Relaxed crystal structures

BiTe2Br4 (P-1), relaxed in r2SCAN+D4:
{"group": "P-1", "cell": {"a": 7.257, "b": 7.743, "c": 9.187, "alpha": 93.01, "beta": 102.47, "gamma": 93.14}, "sites": [["Bi", "2i", 0.2154, 0.4085, 0.3856], ["Te", "2i", 0.2723, 0.8674, 0.0124], ["Te", "2i", 0.3859, 0.0448, 0.7998], ["Br", "2i", 0.0548, 0.0707, 0.3202], ["Br", "2i", 0.13, 0.4431, 0.7043], ["Br", "2i", 0.2953, 0.4159, 0.1141], ["Br", "2i", 0.4313, 0.7516, 0.4615]]}

AgBiTeI2 (P3m1), relaxed in r2SCAN+D4:
{"group": "P3m1", "cell": {"a": 4.459, "c": 10.839}, "sites": [["Bi", "1a", 0, 0, 0], ["Te", "1c", "2/3", "1/3", 0.8484], ["I", "1b", "1/3", "2/3", 0.1942], ["Ag", "1b", "1/3", "2/3", 0.4584], ["I", "1a", 0, 0, 0.5546]]}

Bi2Cu3Te3I3 (P31m), relaxed in r2SCAN+D4:
{"group": "P31m", "cell": {"a": 7.378, "c": 7.476}, "sites": [["Bi", "2b", "1/3", "2/3", 0], ["Te", "3c", 0.2999, 0, 0.8171], ["I", "3c", 0.6743, 0, 0.3532], ["Cu", "3c", 0.3504, 0, 0.4865]]}

Ag3Bi2Te3I3 (P31m), relaxed in r2SCAN+D4:
{"group": "P31m", "cell": {"a": 7.587, "c": 7.78}, "sites": [["Bi", "2b", "1/3", "2/3", 0], ["Te", "3c", 0.3056, 0, 0.8295], ["I", "3c", 0.6839, 0, 0.3098], ["Ag", "3c", 0.3679, 0, 0.4898]]}

Bi2Zn3Te6 (P31m), relaxed in r2SCAN+D4:
{"group": "P31m", "cell": {"a": 7.454, "c": 7.297}, "sites": [["Bi", "2b", "1/3", "2/3", 0], ["Te", "3c", 0.2949, 0, 0.8136], ["Te", "3c", 0.6706, 0, 0.3252], ["Zn", "3c", 0.3458, 0, 0.457]]}

Ag2BiTeI3 (Pm), relaxed in r2SCAN+D4:
{"group": "Pm", "cell": {"a": 7.626, "b": 4.374, "c": 7.807, "beta": 95.32}, "sites": [["Bi", "1a", 0, 0, 0], ["Te", "1b", 0.1921, 0.5, 0.8447], ["I", "1a", 0.6448, 0, 0.7992], ["I", "1a", 0.2781, 0, 0.3429], ["I", "1b", 0.7822, 0.5, 0.2712], ["Ag", "1b", 0.0937, 0.5, 0.5025], ["Ag", "1a", 0.6518, 0, 0.4501]]}

Bi2Hg3Te6 (P31m), relaxed in r2SCAN+D4:
{"group": "P31m", "cell": {"a": 7.675, "c": 7.427}, "sites": [["Bi", "2b", "1/3", "2/3", 0], ["Te", "3c", 0.2906, 0, 0.8186], ["Te", "3c", 0.6849, 0, 0.2713], ["Hg", "3c", 0.3836, 0, 0.4648]]}

Bi2Hg6Te9 (Cm), relaxed in r2SCAN+D4:
{"group": "Cm", "cell": {"a": 7.831, "b": 13.574, "c": 11.525, "beta": 103.12}, "sites": [["Bi", "4b", 0, 0.3335, 0], ["Te", "2a", 0.7315, 0, 0.1879], ["Te", "4b", 0.7232, 0.3357, 0.1893], ["Hg", "2a", 0.4454, 0, 0.2953], ["Hg", "4b", 0.922, 0.1768, 0.2981], ["Te", "2a", 0.5259, 0, 0.5436], ["Te", "4b", 0.0053, 0.1571, 0.5444], ["Hg", "2a", 0.2394, 0, 0.643], ["Hg", "4b", 0.6968, 0.1798, 0.6371], ["Te", "2a", 0.2626, 0, 0.8872], ["Te", "4b", 0.8069, 0.1525, 0.8838]]}

Ag2BiTeI3 (Amm2), relaxed in r2SCAN+D4:
{"group": "Amm2", "cell": {"a": 4.45, "b": 10.179, "c": 10.88}, "sites": [["Bi", "2a", 0, 0, 0], ["Te", "2b", 0.5, 0, 0.185], ["I", "2b", 0.5, 0, 0.766], ["I", "4d", 0, 0.3026, 0.9947], ["Ag", "4e", 0.5, 0.2776, 0.8271]]}

Ag2BiTeI3 (Cm), relaxed in r2SCAN+D4:
{"group": "Cm", "cell": {"a": 16.169, "b": 4.391, "c": 7.533, "beta": 104.81}, "sites": [["Bi", "2a", 0, 0, 0], ["Te", "2a", 0.4021, 0, 0.7737], ["I", "2a", 0.6154, 0, 0.3261], ["I", "2a", 0.8743, 0, 0.2543], ["I", "2a", 0.1482, 0, 0.8051], ["Ag", "2a", 0.4751, 0, 0.4867], ["Ag", "2a", 0.7061, 0, 0.037]]}

Ag2BiTeI3 (Cm), relaxed in r2SCAN+D4:
{"group": "Cm", "cell": {"a": 18.785, "b": 4.34, "c": 7.552, "beta": 130.76}, "sites": [["Bi", "2a", 0, 0, 0], ["Te", "2a", 0.384, 0, 0.653], ["I", "2a", 0.6392, 0, 0.447], ["I", "2a", 0.8814, 0, 0.1639], ["I", "2a", 0.1412, 0, 0.9241], ["Ag", "2a", 0.5126, 0, 0.5574], ["Ag", "2a", 0.2699, 0, 0.7883]]}

Ag2BiTeI3 (Amm2), relaxed in r2SCAN+rVV10:
{"group": "Amm2", "cell": {"a": 4.455, "b": 10.064, "c": 10.688}, "sites": [["Bi", "2a", 0, 0, 0], ["Te", "2b", 0.5, 0, 0.1927], ["I", "2b", 0.5, 0, 0.7667], ["I", "4d", 0, 0.3051, 0.9502], ["Ag", "4e", 0.5, 0.2677, 0.1171]]}

Ag2BiTeI3 (Pm), relaxed in r2SCAN+rVV10:
{"group": "Pm", "cell": {"a": 7.421, "b": 4.432, "c": 7.428, "beta": 93.79}, "sites": [["Bi", "1a", 0, 0, 0], ["Te", "1b", 0.815, 0.5, 0.1914], ["I", "1b", 0.2474, 0.5, 0.7855], ["I", "1a", 0.2875, 0, 0.3181], ["I", "1a", 0.7548, 0, 0.6315], ["Ag", "1b", 0.4412, 0.5, 0.1413], ["Ag", "1b", 0.6432, 0.5, 0.8384]]}

Ag2BiTeI3 (Cm), relaxed in r2SCAN+rVV10:
{"group": "Cm", "cell": {"a": 16.645, "b": 4.397, "c": 7.679, "beta": 116.96}, "sites": [["Bi", "2a", 0, 0, 0], ["Te", "2a", 0.4007, 0, 0.7185], ["I", "2a", 0.6477, 0, 0.3108], ["I", "2a", 0.8954, 0, 0.254], ["I", "2a", 0.1314, 0, 0.8201], ["Ag", "2a", 0.2161, 0, 0.5723], ["Ag", "2a", 0.3247, 0, 0.9864]]}

Ag2BiTeI3 (Pm), relaxed in r2SCAN+rVV10:
{"group": "Pm", "cell": {"a": 10.429, "b": 4.383, "c": 10.667, "beta": 88.13}, "sites": [["Bi", "1a", 0, 0, 0], ["Te", "1b", 0.1906, 0.5, -0.0264], ["I", "1b", 0.746, 0.5, 0.0287], ["I", "1a", 0.0035, 0, 0.2863], ["I", "1a", 0.8992, 0, 0.7075], ["Ag", "1b", 0.8318, 0.5, 0.2938], ["Ag", "1b", 0.0844, 0.5, 0.7446], ["Bi", "1a", 0.4544, 0, 0.5046], ["Te", "1b", 0.6566, 0.5, 0.492], ["I", "1b", 0.2258, 0.5, 0.517], ["I", "1a", 0.4024, 0, 0.2099], ["I", "1a", 0.4803, 0, 0.7893], ["Ag", "1b", 0.5691, 0.5, 0.2417], ["Ag", "1b", 0.676, 0.5, 0.767]]}

Ag2BiTeI3 (Pm), relaxed in r2SCAN+D4:
{"group": "Pm", "cell": {"a": 7.461, "b": 4.452, "c": 7.487, "beta": 93.7}, "sites": [["Bi", "1a", 0, 0, 0], ["Te", "1b", 0.8153, 0.5, 0.1887], ["I", "1b", 0.2476, 0.5, 0.7884], ["I", "1a", 0.2873, 0, 0.315], ["I", "1a", 0.7549, 0, 0.6353], ["Ag", "1b", 0.4428, 0.5, 0.1421], ["Ag", "1b", 0.6417, 0.5, 0.8388]]}
